Relaxed structures from a DFT study of SiBrCl adsorbed on Si-terminated C54-TiSi2(111)

They can include metastable forms and reference structures, such as a clean host or a free molecule. Learned potentials proposed many of the starting structures, and made any amorphous part.

A slab (BrClSi49Ti24), relaxed in rev-vdW-DF2 with the first 30 atoms held:
75
Lattice="11.8869 0 0 -3.2621 11.4608 0 0 0 22.5" pbc="T T F"
Si 0.07 2.651 6
Si 6.014 2.651 6
Si 2.945 6.471 6
Si 8.889 6.471 6
Si -0.123 10.292 6
Si 5.82 10.292 6
Si 3.042 1.896 6.934
Si 8.986 1.896 6.934
Si -0.026 5.716 6.934
Si 5.917 5.716 6.934
Si 2.849 9.536 6.934
Si 8.792 9.536 6.934
Ti 5.072 0.384 7.256
Ti 11.016 0.384 7.256
Ti 2.004 4.204 7.256
Ti 7.947 4.204 7.256
Ti -1.065 8.024 7.256
Ti 4.879 8.024 7.256
Ti -0.968 3.448 8.19
Ti 4.975 3.448 8.19
Ti 1.907 7.269 8.19
Ti 7.85 7.269 8.19
Ti -1.162 11.089 8.19
Ti 4.782 11.089 8.19
Si 1.062 1.936 8.512
Si 7.005 1.936 8.512
Si 3.937 5.757 8.512
Si 9.88 5.757 8.512
Si 0.868 9.577 8.512
Si 6.812 9.577 8.512
Si 3.978 1.231 9.44
Si 9.941 1.217 9.454
Si 0.924 5.032 9.456
Si 6.87 5.029 9.457
Si -2.149 8.844 9.456
Si 3.806 8.846 9.456
Si 2.917 3.467 9.735
Si 8.864 3.456 9.731
Si -0.155 7.271 9.729
Si 5.801 7.273 9.735
Si 2.707 11.089 9.724
Si 8.675 11.1 9.735
Si -0.053 2.702 10.541
Si 5.887 2.694 10.534
Si 2.826 6.512 10.543
Si 8.762 6.517 10.545
Si -0.246 10.354 10.521
Si 5.734 10.359 10.526
Ti 1.99 1.188 11.143
Ti 7.944 1.185 11.125
Ti -1.076 5.006 11.125
Ti 4.867 5.003 11.134
Ti 1.789 8.815 11.106
Ti 7.74 8.824 11.141
Ti 4.93 0.45 11.947
Ti 10.866 0.464 11.888
Ti 1.852 4.274 11.899
Ti 7.805 4.27 11.893
Ti -1.216 8.089 11.899
Ti 4.749 8.079 11.896
Si 3.63 10.356 12.217
Si 3.804 2.763 12.252
Si 9.744 2.756 12.278
Si 0.738 6.575 12.253
Si 6.693 6.564 12.264
Si -2.336 10.404 12.263
Si 0.193 2.62 12.9
Si 6.143 2.627 12.897
Si 9.025 6.428 12.909
Si 3.064 6.465 12.905
Si -0.019 10.237 12.862
Si 5.948 10.261 12.894
Si 2.334 11.214 14.235
Cl 1.995 9.487 15.382
Br 6.838 0.966 15.718

A slab (BrClSi49Ti24), relaxed in rev-vdW-DF2 with the first 30 atoms held:
75
Lattice="11.8869 0 0 -3.2621 11.4608 0 0 0 22.5" pbc="T T F"
Si 0.07 2.651 6
Si 6.014 2.651 6
Si 2.945 6.471 6
Si 8.889 6.471 6
Si -0.123 10.292 6
Si 5.82 10.292 6
Si 3.042 1.896 6.934
Si 8.986 1.896 6.934
Si -0.026 5.716 6.934
Si 5.917 5.716 6.934
Si 2.849 9.536 6.934
Si 8.792 9.536 6.934
Ti 5.072 0.384 7.256
Ti 11.016 0.384 7.256
Ti 2.004 4.204 7.256
Ti 7.947 4.204 7.256
Ti -1.065 8.024 7.256
Ti 4.879 8.024 7.256
Ti -0.968 3.448 8.19
Ti 4.975 3.448 8.19
Ti 1.907 7.269 8.19
Ti 7.85 7.269 8.19
Ti -1.162 11.089 8.19
Ti 4.782 11.089 8.19
Si 1.062 1.936 8.512
Si 7.005 1.936 8.512
Si 3.937 5.757 8.512
Si 9.88 5.757 8.512
Si 0.868 9.577 8.512
Si 6.812 9.577 8.512
Si 3.784 8.872 9.44
Si 3.992 1.212 9.455
Si 9.939 1.209 9.457
Si 0.92 5.024 9.456
Si 6.875 5.026 9.456
Si -2.139 8.858 9.454
Si 2.913 3.451 9.728
Si 8.87 3.453 9.734
Si -0.144 7.28 9.733
Si 5.776 7.27 9.727
Si 2.723 11.108 9.735
Si 8.67 11.097 9.731
Si -0.056 2.697 10.545
Si 5.894 2.692 10.543
Si 2.823 6.537 10.524
Si 8.802 6.538 10.525
Si -0.248 10.343 10.54
Si 5.694 10.332 10.532
Ti 1.992 1.186 11.125
Ti 7.936 1.182 11.136
Ti -1.077 5.005 11.141
Ti 4.858 4.995 11.105
Ti 1.794 8.829 11.139
Ti 7.75 8.825 11.126
Ti 4.917 0.456 11.898
Ti 10.875 0.451 11.893
Ti 1.852 4.268 11.898
Ti 7.818 4.258 11.895
Ti -1.212 8.103 11.888
Ti 4.735 8.094 11.951
Si 6.696 6.532 12.227
Si 9.762 2.744 12.263
Si 3.806 2.757 12.251
Si 0.741 6.585 12.262
Si -2.337 10.396 12.278
Si 3.601 10.404 12.252
Si 0.207 2.608 12.909
Si 6.131 2.648 12.906
Si 3.062 6.405 12.869
Si 9.018 6.438 12.893
Si 0 10.26 12.9
Si 5.94 10.28 12.889
Si 5.43 7.422 14.242
Br 4.978 5.584 15.509
Cl 6.65 8.489 15.587

A slab (BrClSi49Ti24), relaxed in rev-vdW-DF2 with the first 30 atoms held:
75
Lattice="11.8869 0 0 -3.2621 11.4608 0 0 0 22.5" pbc="T T F"
Si 0.07 2.651 6
Si 6.014 2.651 6
Si 2.945 6.471 6
Si 8.889 6.471 6
Si -0.123 10.292 6
Si 5.82 10.292 6
Si 3.042 1.896 6.934
Si 8.986 1.896 6.934
Si -0.026 5.716 6.934
Si 5.917 5.716 6.934
Si 2.849 9.536 6.934
Si 8.792 9.536 6.934
Ti 5.072 0.384 7.256
Ti 11.016 0.384 7.256
Ti 2.004 4.204 7.256
Ti 7.947 4.204 7.256
Ti -1.065 8.024 7.256
Ti 4.879 8.024 7.256
Ti -0.968 3.448 8.19
Ti 4.975 3.448 8.19
Ti 1.907 7.269 8.19
Ti 7.85 7.269 8.19
Ti -1.162 11.089 8.19
Ti 4.782 11.089 8.19
Si 1.062 1.936 8.512
Si 7.005 1.936 8.512
Si 3.937 5.757 8.512
Si 9.88 5.757 8.512
Si 0.868 9.577 8.512
Si 6.812 9.577 8.512
Si 4.019 1.2 9.44
Si 6.85 5.037 9.442
Si 9.945 1.217 9.478
Si 0.922 5.032 9.47
Si -2.151 8.846 9.456
Si 3.804 8.842 9.456
Si 2.926 3.433 9.718
Si 8.829 3.467 9.736
Si -0.144 7.279 9.726
Si 5.793 7.279 9.736
Si 2.736 11.083 9.728
Si 8.66 11.098 9.719
Si 5.905 2.705 10.511
Si 2.815 6.492 10.54
Si 8.73 6.522 10.536
Si -0.23 10.315 10.533
Si 5.686 10.341 10.54
Si -0.023 2.727 10.62
Ti 2.022 1.152 11.077
Ti 7.936 1.18 11.142
Ti -1.122 5.034 11.125
Ti 4.875 4.983 11.141
Ti 1.811 8.824 11.126
Ti 7.725 8.831 11.129
Ti 4.933 0.428 11.879
Ti 10.907 0.443 11.916
Ti 1.886 4.245 11.867
Ti -1.181 8.09 11.885
Ti 4.728 8.08 11.898
Ti 7.781 4.243 11.968
Si -2.301 10.352 12.19
Si 3.767 2.688 12.274
Si 9.906 2.799 12.327
Si 0.749 6.571 12.263
Si 6.686 6.572 12.268
Si 3.633 10.39 12.261
Si 6.075 2.579 12.853
Si 3.092 6.417 12.902
Si 9.017 6.48 12.886
Si 0.023 10.249 12.9
Si 5.956 10.275 12.901
Si 0.609 2.181 13.002
Si -0.212 4.378 13.392
Br 8.6 3.439 14.501
Cl -0.175 4.995 15.381

A slab (BrClSi49Ti24), relaxed in rev-vdW-DF2 with the first 30 atoms held:
75
Lattice="11.8869 0 0 -3.2621 11.4608 0 0 0 22.5" pbc="T T F"
Si 0.07 2.651 6
Si 6.014 2.651 6
Si 2.945 6.471 6
Si 8.889 6.471 6
Si -0.123 10.292 6
Si 5.82 10.292 6
Si 3.042 1.896 6.934
Si 8.986 1.896 6.934
Si -0.026 5.716 6.934
Si 5.917 5.716 6.934
Si 2.849 9.536 6.934
Si 8.792 9.536 6.934
Ti 5.072 0.384 7.256
Ti 11.016 0.384 7.256
Ti 2.004 4.204 7.256
Ti 7.947 4.204 7.256
Ti -1.065 8.024 7.256
Ti 4.879 8.024 7.256
Ti -0.968 3.448 8.19
Ti 4.975 3.448 8.19
Ti 1.907 7.269 8.19
Ti 7.85 7.269 8.19
Ti -1.162 11.089 8.19
Ti 4.782 11.089 8.19
Si 1.062 1.936 8.512
Si 7.005 1.936 8.512
Si 3.937 5.757 8.512
Si 9.88 5.757 8.512
Si 0.868 9.577 8.512
Si 6.812 9.577 8.512
Si 9.919 1.216 9.443
Si 3.824 8.844 9.441
Si 3.991 1.212 9.469
Si 0.917 5.027 9.456
Si 6.872 5.022 9.456
Si -2.134 8.857 9.476
Si 2.925 3.459 9.726
Si 8.861 3.458 9.737
Si -0.158 7.278 9.718
Si 5.804 7.263 9.729
Si 2.732 11.075 9.72
Si 8.632 11.105 9.739
Si -0.086 2.703 10.534
Si 5.883 2.674 10.538
Si 2.838 6.497 10.531
Si 8.755 6.519 10.538
Si 5.715 10.343 10.512
Si -0.211 10.368 10.612
Ti 1.944 1.21 11.12
Ti 7.939 1.161 11.139
Ti -1.094 5.01 11.131
Ti 4.878 5.005 11.127
Ti 1.827 8.793 11.076
Ti 7.745 8.817 11.137
Ti 4.952 0.428 11.866
Ti 1.887 4.274 11.88
Ti 7.796 4.261 11.898
Ti -1.176 8.086 11.911
Ti 4.736 8.072 11.878
Ti 10.853 0.425 11.972
Si 0.763 6.534 12.193
Si 9.75 2.749 12.269
Si 3.813 2.753 12.267
Si 6.698 6.572 12.26
Si 3.557 10.326 12.282
Si -2.18 10.434 12.352
Si 6.162 2.596 12.899
Si 0.199 2.669 12.883
Si 3.088 6.431 12.898
Si 9.021 6.46 12.898
Si 5.858 10.24 12.856
Si 0.401 9.829 12.998
Si 2.861 0.576 13.386
Cl 8.518 11.008 14.282
Br 2.843 1.216 15.546

A slab (BrClSi49Ti24), relaxed in rev-vdW-DF2 with the first 30 atoms held:
75
Lattice="11.8869 0 0 -3.2621 11.4608 0 0 0 22.5" pbc="T T F"
Si 0.07 2.651 6
Si 6.014 2.651 6
Si 2.945 6.471 6
Si 8.889 6.471 6
Si -0.123 10.292 6
Si 5.82 10.292 6
Si 3.042 1.896 6.934
Si 8.986 1.896 6.934
Si -0.026 5.716 6.934
Si 5.917 5.716 6.934
Si 2.849 9.536 6.934
Si 8.792 9.536 6.934
Ti 5.072 0.384 7.256
Ti 11.016 0.384 7.256
Ti 2.004 4.204 7.256
Ti 7.947 4.204 7.256
Ti -1.065 8.024 7.256
Ti 4.879 8.024 7.256
Ti -0.968 3.448 8.19
Ti 4.975 3.448 8.19
Ti 1.907 7.269 8.19
Ti 7.85 7.269 8.19
Ti -1.162 11.089 8.19
Ti 4.782 11.089 8.19
Si 1.062 1.936 8.512
Si 7.005 1.936 8.512
Si 3.937 5.757 8.512
Si 9.88 5.757 8.512
Si 0.868 9.577 8.512
Si 6.812 9.577 8.512
Si 9.921 1.236 9.436
Si 3.996 1.213 9.454
Si 0.925 5.03 9.458
Si 6.865 5.032 9.457
Si -2.138 8.85 9.459
Si 3.794 8.847 9.454
Si 2.919 3.455 9.729
Si 8.863 3.466 9.737
Si -0.143 7.275 9.739
Si 5.789 7.274 9.729
Si 2.73 11.097 9.73
Si 8.659 11.09 9.72
Si -0.051 2.689 10.53
Si 5.887 2.705 10.539
Si 2.815 6.518 10.544
Si 8.772 6.512 10.541
Si -0.22 10.35 10.529
Si 5.71 10.358 10.553
Ti 2 1.182 11.126
Ti 7.923 1.189 11.128
Ti -1.08 4.994 11.14
Ti 4.862 5.007 11.124
Ti 1.801 8.826 11.142
Ti 7.736 8.811 11.109
Ti 10.89 0.447 11.915
Ti 4.927 0.455 11.889
Ti 1.866 4.269 11.894
Ti 7.794 4.271 11.896
Ti -1.202 8.086 11.9
Ti 4.723 8.075 11.903
Si -2.339 10.371 12.229
Si 9.727 2.743 12.257
Si 3.806 2.754 12.27
Si 0.742 6.565 12.265
Si 6.682 6.568 12.254
Si 3.625 10.408 12.253
Si 0.177 2.648 12.882
Si 6.143 2.608 12.899
Si 3.076 6.421 12.908
Si 9.009 6.454 12.902
Si 5.936 10.142 12.904
Si -0.019 10.267 12.892
Si 7.67 11.337 14.321
Br 8.445 9.594 15.539
Cl 10.129 1.108 15.811
